Relaxed structures: P21/c As2S3(010) on I-42d AgGaSe2(110)

2 cells of As2S3(010) on 2 of AgGaSe2(110), with [100] along [1-10]; the film is strained by −0.6% and −4.5% in the plane and +2.1% along its normal. The learned potential PET-MAD placed the film on the substrate, for up to three pairs of terminations. DFT then relaxed up to 6 Å on each side of the interface, with the rest of the substrate held and the rest of the film rigid, and the same atoms of each slab alone.

The interface (22 Ag, 32 As, 22 Ga, 48 S and 44 Se atoms), relaxed in r2SCAN+rVV10:
168
Lattice="5.17 6.6954 0 -8.6709 6.6954 0 0 0 56" pbc="T T F"
Se -4.032 6.029 7.171
Se 2.889 6.029 7.171
Se 0 2.494 7.832
Se -1.75 9.19 7.832
Ag -4.598 3.78 8.278
Ag 2.323 3.78 8.278
Ga -2.223 6.889 8.289
Ga 4.698 6.889 8.289
Ag -4.92 6.541 9.588
Ag 2.001 6.541 9.588
Se -0.65 5.835 9.737
Se -2.401 12.53 9.737
Ga -0.903 3.424 9.846
Ga -2.653 10.119 9.846
Se -3.149 2.532 10.035
Se -4.899 9.227 10.035
Se 0.272 2.64 11.831
Se -1.478 9.336 11.831
Ag -0.018 0.014 11.976
Ag -1.768 6.71 11.976
Ga -6.093 10.031 11.966
Ga 0.827 10.031 11.966
Se -4.227 5.754 12.058
Se 2.694 5.754 12.058
Se -5.082 9.103 13.946
Se 1.839 9.103 13.946
Ag -0.875 3.348 14.076
Ga -5.211 6.695 14.076
Ga 1.71 6.695 14.076
Ag -2.626 10.043 14.076
Se -7.508 5.961 14.206
Se -0.587 5.961 14.206
Se -4.047 5.961 16.061
Se 2.873 5.961 16.061
Ga 0 0 16.191
Ag -4.336 3.348 16.191
Ag 2.585 3.348 16.191
Ga -1.75 6.695 16.191
Se 0.129 2.408 16.321
Se -1.621 9.103 16.321
Se -0.746 5.755 18.176
Se -2.497 12.451 18.176
Ga -0.875 3.348 18.306
Ag -5.211 6.695 18.306
Ag 1.71 6.695 18.306
Ga -2.626 10.043 18.306
Se -3.172 2.614 18.436
Se -4.923 9.309 18.436
Se 0.288 2.614 20.291
Se -1.462 9.309 20.291
Ag 0 0 20.421
Ga -4.335 3.348 20.421
Ga 2.585 3.348 20.421
Ag -1.75 6.695 20.421
Se -4.206 5.755 20.551
Se 2.714 5.755 20.551
Se -5.082 9.103 22.405
Se 1.839 9.103 22.405
Ag -0.875 3.348 22.535
Ga -5.211 6.695 22.535
Ga 1.71 6.695 22.535
Ag -2.626 10.043 22.535
Se -7.508 5.961 22.665
Se -0.587 5.961 22.665
Se 2.952 5.868 24.442
Se -4.071 5.976 24.541
Ga -1.763 6.693 24.638
Ag 0.718 10.062 24.593
Ga -8.633 6.702 24.657
Se 0.172 2.405 24.762
Se -1.721 9.108 24.818
Ag -5.988 9.928 24.788
Se -0.671 5.747 26.551
Se -3.133 2.443 26.71
Ga -0.873 3.348 26.736
Ag 1.959 6.385 26.75
Se -2.497 12.457 26.671
Ga -2.73 10.049 26.821
Ag -5.116 6.542 26.909
Se -4.989 9.228 27.134
Ga -4.508 3.627 28.179
Ag -2.052 6.858 28.456
Ag 4.7 6.837 28.566
Ga 2.262 3.725 28.715
Se 0.083 2.721 28.835
Se -1.46 9.398 28.778
Se -4.198 5.666 29.192
Se 2.382 5.962 29.221
S -5.633 9.281 31.102
S -3.045 12.754 31.245
S -0.63 5.47 31.38
S 2.006 8.944 31.365
As -3.43 9.635 31.717
As -6.028 6.25 31.85
As -0.917 7.657 31.883
As -3.513 4.392 32.056
S -0.048 2.515 32.433
S 2.572 5.909 32.556
S -3.034 7.605 32.697
S -0.474 10.927 32.863
As 2.069 2.686 33.213
As -3.98 12.701 33.334
As -0.411 4.532 33.438
As 2.174 7.95 33.413
S -3.704 10.501 33.772
S -6.209 7.279 33.867
S -0.017 7.738 33.975
S -2.556 4.352 34.138
S 0.012 1.958 36.134
S 2.597 5.306 36.134
S -4.843 5.697 36.354
S -2.258 9.044 36.354
As -2.126 1.735 36.87
As 0.459 5.083 36.87
As -4.55 3.565 37.033
As -1.965 6.913 37.033
S -5.545 8.706 37.168
S -2.96 12.054 37.168
S -2.49 3.679 38.001
S 0.095 7.026 38.001
As 1.065 1.893 38.14
As 3.65 5.241 38.14
As -5.181 6.762 38.303
As -2.596 10.11 38.303
S 0.784 4.023 38.825
S 3.37 7.371 38.825
S -3.04 6.988 39.028
S -0.455 10.336 39.028
S -5.684 9.122 41.055
S -3.099 12.47 41.055
S -0.838 5.375 41.246
S 1.747 8.723 41.246
As -6.126 6.001 41.786
As -3.541 9.348 41.786
As -3.709 4.158 41.933
As -1.124 7.506 41.933
S -0.137 2.374 42.082
S 2.448 5.721 42.082
S -3.179 7.395 42.909
S -0.595 10.742 42.909
As 1.92 2.49 43.052
As 4.505 5.838 43.052
As -0.501 4.328 43.205
As 2.084 7.676 43.205
S -6.47 7.058 43.739
S -3.885 10.406 43.739
S -2.645 4.1 43.93
S -0.06 7.448 43.93
S -0.096 1.653 46.082
S 2.489 5.001 46.082
S -5.116 5.525 46.239
S -2.531 8.873 46.239
As 0.298 4.825 46.693
As 2.883 8.173 46.693
As -2.182 6.706 46.781
As 0.403 10.054 46.781
S -5.715 8.498 47.261
S -3.13 11.845 47.261
S -2.672 3.484 47.667
S -0.087 6.832 47.667
As 0.865 1.683 48.135
As 3.45 5.031 48.135
As -5.311 6.481 48.265
As -2.726 9.829 48.265
S 0.515 3.846 48.718
S 3.1 7.194 48.718
S -3.126 6.672 48.836
S -0.541 10.02 48.836

The strained slab of P21/c As2S3(010) alone (32 As and 48 S atoms), relaxed in r2SCAN+rVV10:
80
Lattice="5.17 6.6954 0 -8.6709 6.6954 0 0 0 30.72" pbc="T T F"
S -5.672 9.463 6.566
S -3.086 12.81 6.567
S -0.614 5.568 6.696
S 1.97 8.916 6.697
As -6.077 6.28 7.132
As -3.493 9.627 7.132
As -3.574 4.374 7.275
As -0.989 7.721 7.276
S -0.027 2.588 7.723
S 2.558 5.936 7.724
S -3.075 7.621 8.16
S -0.49 10.969 8.159
As 2.059 2.708 8.628
As 4.644 6.056 8.628
As -0.422 4.585 8.717
As 2.163 7.932 8.717
S -6.255 7.245 9.156
S -3.67 10.592 9.156
S -2.608 4.426 9.325
S -0.023 7.773 9.325
S -0.075 1.951 11.455
S 2.51 5.298 11.455
S -4.93 5.69 11.675
S -2.345 9.037 11.675
As -2.213 1.728 12.191
As 0.372 5.075 12.191
As -2.052 6.905 12.354
As 0.533 10.253 12.354
S -5.632 8.699 12.489
S -3.047 12.046 12.489
S -2.577 3.671 13.322
S 0.008 7.019 13.322
As 0.978 1.886 13.461
As 3.563 5.234 13.461
As -5.268 6.755 13.624
As -2.683 10.103 13.624
S 0.697 4.016 14.146
S 3.282 7.364 14.146
S -3.127 6.981 14.349
S -0.542 10.328 14.349
S -5.771 9.115 16.376
S -3.186 12.463 16.376
S -0.925 5.368 16.568
S 1.66 8.716 16.568
As -6.213 5.994 17.107
As -3.628 9.341 17.107
As -3.796 4.151 17.254
As -1.211 7.499 17.254
S -0.224 2.366 17.404
S 2.361 5.714 17.404
S -3.267 7.388 18.23
S -0.682 10.735 18.23
As 1.833 2.483 18.373
As 4.418 5.83 18.373
As -0.588 4.321 18.526
As 1.997 7.668 18.526
S -6.557 7.051 19.06
S -3.972 10.399 19.06
S -2.733 4.093 19.251
S -0.148 7.441 19.251
S -0.184 1.646 21.404
S 2.401 4.994 21.404
S -5.204 5.518 21.56
S -2.619 8.866 21.56
As 0.211 4.818 22.014
As 2.796 8.165 22.014
As -2.269 6.699 22.102
As 0.316 10.047 22.102
S -5.802 8.491 22.582
S -3.217 11.838 22.582
S -2.759 3.477 22.988
S -0.174 6.825 22.988
As 0.777 1.676 23.456
As 3.362 5.024 23.456
As -5.398 6.474 23.586
As -2.813 9.822 23.586
S 0.428 3.839 24.039
S 3.013 7.187 24.039
S -3.214 6.665 24.157
S -0.629 10.013 24.157
